Relaxed structures from a DFT study of the aqueous cleavage of the Ge-Te bond of GeH2(OH)-TeGeH3 (a cluster model of GeTe) by HCl; 3 further explicit waters, its parts already together

They can include metastable forms and fragments. Learned potentials proposed many of the starting structures.

The reactants' complex (1 Cl, 2 Ge, 13 H, 4 O and 1 Te atoms, singlet), relaxed in B3LYP-D4 in a continuum of water:
21
pbc="F F F"
O -1.069 -1.026 -1.085
Ge -1.328 -1.899 0.582
Te 0.562 -1.302 2.189
Ge -0.419 1.047 2.767
Cl 1.474 2.788 -1.272
O -1.296 1.508 -0.988
O 1.139 -1.586 -2.199
O 2.632 -0.017 -0.612
H -0.182 -1.258 -1.574
H -1.279 -3.368 0.16
H -2.692 -1.332 0.98
H 0.465 2.121 2.117
H -1.852 1.1 2.214
H -0.404 1.181 4.298
H 2.288 0.895 -0.79
H -1.654 1.767 -0.124
H -1.153 0.005 -1.041
H 1.187 -1.285 -3.12
H -0.401 1.943 -1.045
H 1.77 -1.005 -1.688
H 2.213 -0.276 0.231

The products' complex (1 Cl, 2 Ge, 13 H, 4 O and 1 Te atoms, singlet), relaxed in B3LYP-D4 in a continuum of water:
21
pbc="F F F"
O 0.868 0.804 1.991
Ge 2.198 1.735 1.238
Te 1.843 -0.832 -2.29
Ge -0.711 -0.569 -2.695
Cl 1.372 2.614 -0.62
O 0.54 -1.688 1.035
O -1.766 1.381 1.44
O -2.174 -1.268 0.808
H -2.213 1.657 2.254
H 2.499 2.915 2.156
H 3.333 0.813 0.795
H -1.146 0.633 -1.846
H -1.429 -1.851 -2.241
H -0.981 -0.308 -4.188
H 0.808 -0.132 1.642
H -0.438 -1.626 0.893
H 0.926 -1.639 0.138
H 1.866 -2.297 -3.085
H -0.815 1.279 1.689
H -2.127 -0.299 1.005
H -2.455 -1.324 -0.118
